Relaxed structures from a DFT study of HNEtMe adsorbed on β-Si3N4(0001) with 6.0 NH2 and 6.0 NH per nm²

They can include metastable forms and reference structures, such as a clean host or a free molecule. Learned potentials proposed many of the starting structures, and made any amorphous part.

A slab (C3H54N70Si45), relaxed in r2SCAN+rVV10 with the first 60 atoms held:
172
Lattice="13.1581 0 0 -6.5791 11.3953 0 0 0 30" pbc="T T F"
H 10.907 0.976 5
H 6.859 1.361 5
H 1.971 1.461 5
H 4.328 4.775 5
H 0.28 5.159 5
H 8.55 5.26 5
H -2.251 8.573 5
H 6.859 8.957 5
H 1.971 9.058 5
H 4.546 1.866 5.36
H -0.657 2.727 5.36
H 9.268 3.005 5.359
H -2.033 5.664 5.36
H 5.922 6.525 5.36
H 2.689 6.803 5.359
H 4.546 9.463 5.36
H -0.657 10.323 5.36
H -3.89 10.602 5.359
N 8.772 0 6.197
Si 10.487 0.212 6.197
Si 7.731 1.379 6.197
Si 1.52 2.207 6.197
N -0.203 2.392 6.197
N 4.609 2.426 6.197
N 8.752 2.779 6.197
N 2.193 3.798 6.197
Si 3.908 4.011 6.197
Si 1.152 5.177 6.197
Si 8.099 6.006 6.197
N -1.97 6.225 6.197
N 6.376 6.191 6.197
N 2.173 6.577 6.197
N -4.386 7.597 6.197
Si -2.672 7.809 6.197
Si 7.731 8.975 6.197
Si 1.52 9.804 6.197
N -0.203 9.989 6.197
N 4.609 10.023 6.197
N -4.406 10.375 6.197
N 4.386 0 7.649
N 10.985 1.02 7.649
N 1.97 1.372 7.649
N 6.782 1.406 7.649
Si 5.059 1.591 7.649
Si -1.152 2.42 7.649
Si 9.251 3.586 7.649
N -2.193 3.799 7.649
N 4.406 4.818 7.649
N 0.203 5.205 7.649
N 8.549 5.171 7.649
Si -1.52 5.389 7.649
Si 5.427 6.218 7.649
Si 2.672 7.384 7.649
N 4.386 7.597 7.649
N -2.173 8.617 7.649
N 1.97 8.969 7.649
N 6.782 9.003 7.649
Si 5.059 9.188 7.649
Si -1.152 10.017 7.649
Si -3.908 11.183 7.649
Si 10.494 0.199 9.101
Si 7.741 1.388 9.099
Si 1.506 2.208 9.103
N -0.22 2.389 9.095
N 4.616 2.414 9.095
N 8.759 2.792 9.095
N 2.191 3.798 9.127
Si 3.91 4.001 9.101
Si 1.158 5.189 9.104
Si 8.084 6.006 9.102
N -1.961 6.211 9.095
N 6.359 6.189 9.096
N 2.181 6.59 9.094
N -4.387 7.597 9.131
Si -2.665 7.796 9.101
Si 7.738 8.988 9.102
Si 1.506 9.803 9.102
N -0.22 9.989 9.096
N 4.618 10.009 9.095
N -4.399 10.391 9.097
N 2.194 11.393 9.129
Si 5.08 1.586 10.548
N 10.986 1.002 10.557
N 1.952 1.38 10.56
N 6.798 1.409 10.554
Si -1.165 2.407 10.556
Si 9.247 3.603 10.555
N -2.193 3.799 10.649
N 4.404 4.803 10.555
N 0.219 5.217 10.558
N 8.53 5.175 10.557
Si -1.499 5.386 10.558
Si 5.414 6.204 10.558
Si 2.666 7.397 10.557
N 4.385 7.595 10.65
N -2.172 8.602 10.555
N 1.951 8.973 10.556
N 6.794 9.017 10.557
Si 5.073 9.182 10.556
Si -1.165 10.004 10.556
Si -3.914 11.203 10.559
N 4.386 0.002 10.656
N -0.164 2.411 11.938
N 4.59 2.474 11.925
N 8.752 2.726 11.937
N 6.42 6.21 11.941
N -2.02 6.254 11.933
N 2.17 6.524 11.937
N -0.159 10.014 11.938
N 4.559 10.047 11.937
N -4.401 10.317 11.94
Si 10.475 0.224 12.02
Si 7.727 1.362 12.014
Si 1.528 2.218 12.028
Si 3.894 4.034 12.023
Si 1.138 5.162 12.036
Si 8.115 6.005 12.021
Si -2.685 7.823 12.016
Si 7.72 8.957 12.02
Si 1.536 9.8 12.021
N 2.196 3.797 12.175
N 8.769 7.596 12.185
N 2.189 11.392 12.187
H 9.508 2.681 12.62
H -0.503 3.089 12.621
H -2.414 5.621 12.627
H 2.915 6.499 12.63
H 6.075 6.879 12.628
H 4.146 9.413 12.62
H -3.638 10.251 12.614
H -0.515 10.668 12.632
H 4.447 1.849 12.707
N 10.918 1.123 13.429
N 6.736 1.323 13.444
N 4.327 4.908 13.441
N 0.148 5.096 13.43
N 8.68 5.176 13.43
N -2.244 8.726 13.428
N 6.72 8.893 13.428
N 2.092 8.97 13.43
H 1.653 0.404 13.481
N 1.865 1.396 13.518
H 11.9 1.316 13.566
H 8.374 4.224 13.567
H 5.294 5.126 13.625
H -0.521 5.833 13.587
H 1.771 8.023 13.575
H -1.258 8.896 13.566
H 6.052 9.639 13.561
H 6.237 2.176 13.658
H 2.786 1.508 13.918
H 10.487 0.8 14.284
H 7.249 1.013 14.259
H 0.545 4.73 14.294
H 3.806 4.686 14.277
H 8.621 5.712 14.284
H -2.675 8.384 14.277
H 7.217 8.687 14.283
H 2.05 9.509 14.283
H 1.053 2.678 15.061
H -1.248 3.194 15.146
N 0.731 3.29 15.815
H 3.405 2.833 15.888
C -0.676 3.022 16.06
H -0.874 1.992 16.405
H 3.084 4.476 16.463
C 3.003 3.417 16.72
H -1.052 3.705 16.826
C 1.555 3.051 16.989
H 1.491 2.002 17.333
H 3.628 3.225 17.593
H 1.164 3.666 17.807

A slab (C3H54N70Si45), relaxed in r2SCAN+rVV10 with the first 60 atoms held:
172
Lattice="13.1581 0 0 -6.5791 11.3953 0 0 0 30" pbc="T T F"
H 10.907 0.976 5
H 6.859 1.361 5
H 1.971 1.461 5
H 4.328 4.775 5
H 0.28 5.159 5
H 8.55 5.26 5
H -2.251 8.573 5
H 6.859 8.957 5
H 1.971 9.058 5
H 4.546 1.866 5.36
H -0.657 2.727 5.36
H 9.268 3.005 5.359
H -2.033 5.664 5.36
H 5.922 6.525 5.36
H 2.689 6.803 5.359
H 4.546 9.463 5.36
H -0.657 10.323 5.36
H -3.89 10.602 5.359
N 8.772 0 6.197
Si 10.487 0.212 6.197
Si 7.731 1.379 6.197
Si 1.52 2.207 6.197
N -0.203 2.392 6.197
N 4.609 2.426 6.197
N 8.752 2.779 6.197
N 2.193 3.798 6.197
Si 3.908 4.011 6.197
Si 1.152 5.177 6.197
Si 8.099 6.006 6.197
N -1.97 6.225 6.197
N 6.376 6.191 6.197
N 2.173 6.577 6.197
N -4.386 7.597 6.197
Si -2.672 7.809 6.197
Si 7.731 8.975 6.197
Si 1.52 9.804 6.197
N -0.203 9.989 6.197
N 4.609 10.023 6.197
N -4.406 10.375 6.197
N 4.386 0 7.649
N 10.985 1.02 7.649
N 1.97 1.372 7.649
N 6.782 1.406 7.649
Si 5.059 1.591 7.649
Si -1.152 2.42 7.649
Si 9.251 3.586 7.649
N -2.193 3.799 7.649
N 4.406 4.818 7.649
N 0.203 5.205 7.649
N 8.549 5.171 7.649
Si -1.52 5.389 7.649
Si 5.427 6.218 7.649
Si 2.672 7.384 7.649
N 4.386 7.597 7.649
N -2.173 8.617 7.649
N 1.97 8.969 7.649
N 6.782 9.003 7.649
Si 5.059 9.188 7.649
Si -1.152 10.017 7.649
Si -3.908 11.183 7.649
N 8.772 0 9.132
Si 10.493 0.2 9.102
Si 7.738 1.39 9.102
Si 1.506 2.208 9.101
N -0.219 2.391 9.095
N 4.617 2.413 9.095
N 8.76 2.792 9.095
N 2.192 3.798 9.126
Si 3.913 3.998 9.101
Si 1.159 5.188 9.101
Si 8.085 6.007 9.102
N -1.963 6.212 9.095
N 6.361 6.191 9.095
N 2.18 6.591 9.095
N -4.386 7.598 9.132
Si -2.665 7.798 9.102
Si 7.738 8.987 9.102
Si 1.506 9.805 9.102
N -0.219 9.989 9.096
N 4.617 10.01 9.096
N -4.398 10.389 9.096
N 10.989 1.003 10.557
N 1.953 1.376 10.555
N 6.795 1.419 10.557
Si 5.075 1.589 10.558
Si -1.163 2.408 10.557
Si 9.247 3.602 10.556
N 4.41 4.801 10.551
N 0.214 5.218 10.553
N 8.534 5.176 10.556
Si -1.505 5.386 10.557
Si 5.416 6.204 10.557
Si 2.666 7.4 10.556
N -2.168 8.6 10.558
N 1.953 8.974 10.557
N 6.795 9.015 10.558
Si 5.075 9.183 10.557
Si -1.164 10.007 10.557
Si -3.913 11.199 10.558
N 4.386 0.002 10.652
N -2.193 3.799 10.65
N 4.386 7.596 10.651
N -0.157 2.415 11.94
N 4.571 2.46 11.941
N 8.753 2.727 11.939
N 6.422 6.209 11.938
N -2.01 6.252 11.942
N 2.168 6.528 11.94
N -0.157 10.019 11.94
N 4.562 10.049 11.939
N -4.409 10.325 11.941
Si 10.477 0.227 12.019
Si 7.723 1.365 12.019
Si 1.539 2.212 12.015
Si 3.897 4.031 12.017
Si 1.143 5.16 12.013
Si 8.116 6.007 12.02
Si -2.68 7.823 12.02
Si 7.723 8.959 12.02
Si 1.538 9.808 12.018
N 8.772 0.002 12.186
N 2.193 3.8 12.159
N -4.385 7.596 12.185
H 4.152 1.83 12.625
H 9.51 2.682 12.621
H -0.493 3.094 12.623
H -2.421 5.619 12.627
H 2.935 6.466 12.61
H 6.071 6.867 12.632
H 4.145 9.417 12.622
H -3.655 10.285 12.626
H -0.496 10.699 12.62
N 10.917 1.128 13.429
N 6.723 1.298 13.43
N 2.106 1.397 13.432
N 4.298 4.933 13.426
N 0.163 5.071 13.437
N 8.678 5.176 13.43
N -2.24 8.726 13.429
N 6.722 8.89 13.431
N 2.097 8.971 13.427
H 1.792 8.014 13.535
H 1.784 0.453 13.593
H 11.898 1.335 13.557
H 6.058 2.047 13.559
H 8.362 4.226 13.563
H -0.491 5.822 13.603
H -1.26 8.933 13.558
H 6.059 9.642 13.558
H 5.263 5.114 13.65
H 3.712 4.743 14.233
H 10.493 0.796 14.283
H 7.226 1.098 14.284
H 2.059 1.959 14.271
H 0.716 4.858 14.258
H 8.608 5.714 14.282
H -2.668 8.398 14.284
H 7.23 8.698 14.284
H 1.999 9.494 14.286
H 3.244 6.824 15.511
H 4.005 2.651 15.588
H 1.496 6.665 15.666
N 2.585 4.923 16.07
C 2.449 6.373 16.11
H 4.641 4.942 16.3
H 1.771 4.49 16.494
C 3.915 2.944 16.636
C 3.779 4.449 16.763
H 3.044 2.435 17.058
H 2.505 6.791 17.128
H 4.797 2.585 17.17
H 3.784 4.749 17.825

A slab (C3H54N70Si45), relaxed in r2SCAN+rVV10 with the first 60 atoms held:
172
Lattice="13.1581 0 0 -6.5791 11.3953 0 0 0 30" pbc="T T F"
H 10.907 0.976 5
H 6.859 1.361 5
H 1.971 1.461 5
H 4.328 4.775 5
H 0.28 5.159 5
H 8.55 5.26 5
H -2.251 8.573 5
H 6.859 8.957 5
H 1.971 9.058 5
H 4.546 1.866 5.36
H -0.657 2.727 5.36
H 9.268 3.005 5.359
H -2.033 5.664 5.36
H 5.922 6.525 5.36
H 2.689 6.803 5.359
H 4.546 9.463 5.36
H -0.657 10.323 5.36
H -3.89 10.602 5.359
N 8.772 0 6.197
Si 10.487 0.212 6.197
Si 7.731 1.379 6.197
Si 1.52 2.207 6.197
N -0.203 2.392 6.197
N 4.609 2.426 6.197
N 8.752 2.779 6.197
N 2.193 3.798 6.197
Si 3.908 4.011 6.197
Si 1.152 5.177 6.197
Si 8.099 6.006 6.197
N -1.97 6.225 6.197
N 6.376 6.191 6.197
N 2.173 6.577 6.197
N -4.386 7.597 6.197
Si -2.672 7.809 6.197
Si 7.731 8.975 6.197
Si 1.52 9.804 6.197
N -0.203 9.989 6.197
N 4.609 10.023 6.197
N -4.406 10.375 6.197
N 4.386 0 7.649
N 10.985 1.02 7.649
N 1.97 1.372 7.649
N 6.782 1.406 7.649
Si 5.059 1.591 7.649
Si -1.152 2.42 7.649
Si 9.251 3.586 7.649
N -2.193 3.799 7.649
N 4.406 4.818 7.649
N 0.203 5.205 7.649
N 8.549 5.171 7.649
Si -1.52 5.389 7.649
Si 5.427 6.218 7.649
Si 2.672 7.384 7.649
N 4.386 7.597 7.649
N -2.173 8.617 7.649
N 1.97 8.969 7.649
N 6.782 9.003 7.649
Si 5.059 9.188 7.649
Si -1.152 10.017 7.649
Si -3.908 11.183 7.649
N 8.772 0 9.13
Si 10.493 0.2 9.102
Si 7.738 1.391 9.102
Si 1.506 2.208 9.102
N -0.219 2.392 9.095
N 4.617 2.413 9.095
N 8.76 2.792 9.095
N 2.192 3.798 9.132
Si 3.913 3.999 9.102
Si 1.158 5.189 9.102
Si 8.085 6.006 9.102
N -1.962 6.211 9.095
N 6.36 6.19 9.095
N 2.181 6.59 9.095
N -4.386 7.597 9.132
Si -2.665 7.797 9.101
Si 7.738 8.988 9.103
Si 1.506 9.805 9.101
N -0.219 9.988 9.094
N 4.617 10.01 9.095
N -4.398 10.389 9.096
N 10.989 1.003 10.556
N 1.952 1.376 10.557
N 6.796 1.421 10.556
Si 5.076 1.588 10.556
Si -1.164 2.407 10.557
Si 9.245 3.602 10.557
N -2.194 3.797 10.648
N 4.409 4.802 10.556
N 0.215 5.22 10.557
N 8.53 5.175 10.557
Si -1.505 5.384 10.556
Si 5.415 6.207 10.557
Si 2.667 7.4 10.556
N 4.386 7.598 10.649
N -2.167 8.599 10.555
N 1.952 8.972 10.556
N 6.795 9.018 10.558
Si 5.075 9.185 10.557
Si -1.163 10.005 10.555
Si -3.911 11.199 10.557
N 4.387 0 10.65
N -0.158 2.419 11.939
N 4.559 2.454 11.936
N 8.752 2.728 11.94
N -2.022 6.247 11.937
N 6.419 6.217 11.939
N 2.175 6.524 11.939
N -0.156 10.02 11.938
N 4.563 10.051 11.939
N -4.402 10.32 11.939
Si 10.477 0.228 12.021
Si 7.725 1.364 12.021
Si 1.536 2.21 12.02
Si 3.895 4.027 12.019
Si 1.143 5.163 12.021
Si 8.113 6.006 12.021
Si -2.688 7.82 12.013
Si 7.722 8.961 12.021
Si 1.541 9.807 12.017
N 8.772 0.002 12.18
N 2.191 3.8 12.184
N 8.769 7.596 12.184
H 4.141 1.821 12.617
H 9.508 2.684 12.623
H -0.501 3.092 12.623
H -2.443 5.614 12.616
H 2.932 6.477 12.62
H 6.079 6.894 12.622
H 4.148 9.42 12.623
H -3.649 10.281 12.625
H -0.484 10.733 12.591
N 10.911 1.131 13.428
N 6.713 1.29 13.417
N 2.099 1.378 13.427
N 4.335 4.926 13.428
N 0.142 5.096 13.429
N 8.676 5.177 13.429
N -2.221 8.718 13.42
N 6.723 8.892 13.43
N 2.103 8.98 13.426
H -1.225 8.881 13.494
H 1.786 0.427 13.563
H 11.89 1.331 13.576
H 6.057 2.046 13.551
H 8.366 4.226 13.567
H 5.315 5.13 13.566
H -0.533 5.836 13.557
H 1.807 8.024 13.557
H 6.056 9.637 13.566
H 10.46 0.825 14.28
H 7.153 1.016 14.286
H 2.037 1.913 14.282
H 3.898 4.61 14.283
H 0.634 4.889 14.286
H 8.613 5.714 14.283
H -2.595 8.347 14.283
H 7.219 8.677 14.284
H 2.028 9.512 14.282
H -0.791 10.483 14.879
H 4.665 1.081 15.266
H 0.086 8.222 15.4
H -2.987 11.148 15.735
N -0.886 10.752 15.854
C 4.551 0.25 15.961
C 0.062 8.56 16.44
H -2.035 9.066 16.46
H 1.028 9.014 16.67
C -1.062 9.554 16.661
H 4.495 0.649 16.977
H -0.066 7.681 17.073
H -1.09 9.862 17.712

A slab (C3H54N70Si45), relaxed in r2SCAN+rVV10 with the first 60 atoms held:
172
Lattice="13.1581 0 0 -6.5791 11.3953 0 0 0 30" pbc="T T F"
H 10.907 0.976 5
H 6.859 1.361 5
H 1.971 1.461 5
H 4.328 4.775 5
H 0.28 5.159 5
H 8.55 5.26 5
H -2.251 8.573 5
H 6.859 8.957 5
H 1.971 9.058 5
H 4.546 1.866 5.36
H -0.657 2.727 5.36
H 9.268 3.005 5.359
H -2.033 5.664 5.36
H 5.922 6.525 5.36
H 2.689 6.803 5.359
H 4.546 9.463 5.36
H -0.657 10.323 5.36
H -3.89 10.602 5.359
N 8.772 0 6.197
Si 10.487 0.212 6.197
Si 7.731 1.379 6.197
Si 1.52 2.207 6.197
N -0.203 2.392 6.197
N 4.609 2.426 6.197
N 8.752 2.779 6.197
N 2.193 3.798 6.197
Si 3.908 4.011 6.197
Si 1.152 5.177 6.197
Si 8.099 6.006 6.197
N -1.97 6.225 6.197
N 6.376 6.191 6.197
N 2.173 6.577 6.197
N -4.386 7.597 6.197
Si -2.672 7.809 6.197
Si 7.731 8.975 6.197
Si 1.52 9.804 6.197
N -0.203 9.989 6.197
N 4.609 10.023 6.197
N -4.406 10.375 6.197
N 4.386 0 7.649
N 10.985 1.02 7.649
N 1.97 1.372 7.649
N 6.782 1.406 7.649
Si 5.059 1.591 7.649
Si -1.152 2.42 7.649
Si 9.251 3.586 7.649
N -2.193 3.799 7.649
N 4.406 4.818 7.649
N 0.203 5.205 7.649
N 8.549 5.171 7.649
Si -1.52 5.389 7.649
Si 5.427 6.218 7.649
Si 2.672 7.384 7.649
N 4.386 7.597 7.649
N -2.173 8.617 7.649
N 1.97 8.969 7.649
N 6.782 9.003 7.649
Si 5.059 9.188 7.649
Si -1.152 10.017 7.649
Si -3.908 11.183 7.649
Si 10.493 0.198 9.101
Si 7.739 1.388 9.099
Si 1.507 2.207 9.107
N -0.218 2.391 9.09
N 4.619 2.413 9.099
N 8.757 2.792 9.093
N 2.194 3.798 9.127
Si 3.913 3.999 9.103
Si 1.16 5.187 9.102
Si 8.084 6.008 9.102
N -1.959 6.213 9.095
N 6.359 6.189 9.096
N 2.181 6.59 9.095
N -4.385 7.597 9.132
Si -2.664 7.797 9.102
Si 7.74 8.989 9.102
Si 1.506 9.803 9.102
N -0.219 9.99 9.097
N 4.617 10.008 9.096
N -4.398 10.391 9.097
N 2.193 11.393 9.13
Si -1.167 2.411 10.546
Si 9.25 3.606 10.548
N 10.987 1.003 10.553
N 1.949 1.382 10.564
N 6.798 1.413 10.557
Si 5.076 1.586 10.558
N -2.194 3.803 10.636
N 4.411 4.796 10.559
N 0.22 5.216 10.556
N 8.529 5.174 10.556
Si -1.497 5.386 10.555
Si 5.415 6.202 10.559
Si 2.665 7.395 10.559
N -2.166 8.599 10.558
N 1.951 8.971 10.558
N 6.796 9.011 10.557
Si 5.076 9.179 10.556
Si -1.165 10.007 10.557
Si -3.918 11.207 10.56
N 4.385 0.001 10.658
N 4.385 7.593 10.652
N -0.173 2.422 11.921
N 4.583 2.457 11.947
N 8.771 2.724 11.931
N 6.423 6.216 11.941
N -2.011 6.25 11.937
N 2.168 6.519 11.94
N -0.153 10.023 11.938
N 4.569 10.046 11.938
N -4.4 10.31 11.932
Si 10.49 0.226 12.019
Si 7.746 1.361 12.003
Si 1.514 2.205 12.048
Si 3.894 4.023 12.025
Si 1.145 5.149 12.024
Si 8.117 6.003 12.021
Si -2.68 7.819 12.017
Si 7.726 8.954 12.019
Si 1.543 9.804 12.021
N 2.198 3.789 12.177
N -4.384 7.591 12.188
N 2.203 11.392 12.185
H 9.534 2.673 12.605
H -0.528 3.062 12.629
H -2.412 5.616 12.626
H 2.923 6.479 12.624
H 6.083 6.894 12.622
H 4.156 9.415 12.624
H -3.664 10.293 12.636
H -0.507 10.673 12.636
H 4.311 1.832 12.699
N 10.928 1.122 13.432
N 4.334 4.923 13.431
N 0.152 5.072 13.431
N 8.679 5.169 13.427
N -2.225 8.709 13.438
N 6.728 8.89 13.431
N 2.096 8.972 13.43
H 1.541 0.415 13.512
N 1.808 1.391 13.521
N 6.772 1.362 13.452
H 6.209 2.202 13.534
H 11.909 1.321 13.578
H 8.386 4.211 13.551
H 5.307 5.149 13.575
H -0.496 5.82 13.624
H 1.789 8.019 13.563
H -1.233 8.869 13.552
H 6.066 9.641 13.564
H 2.691 1.487 14.022
H 10.497 0.785 14.282
H 7.371 1.277 14.267
H 3.873 4.646 14.285
H 0.597 4.716 14.264
H 8.604 5.696 14.286
H -2.619 8.311 14.281
H 7.232 8.688 14.284
H 2.044 9.505 14.286
H 5.101 0.782 14.761
N 4.272 1.116 15.245
H -3.042 10.567 15.247
H 5.267 2.906 15.526
H 2.765 3.271 15.703
C 3.613 0.017 15.933
C 4.62 2.239 16.105
H 2.6 0.305 16.223
C 3.39 3.009 16.561
H -2.43 11.084 16.839
H 5.198 1.918 16.991
H 3.68 3.921 17.084
H 2.776 2.419 17.243
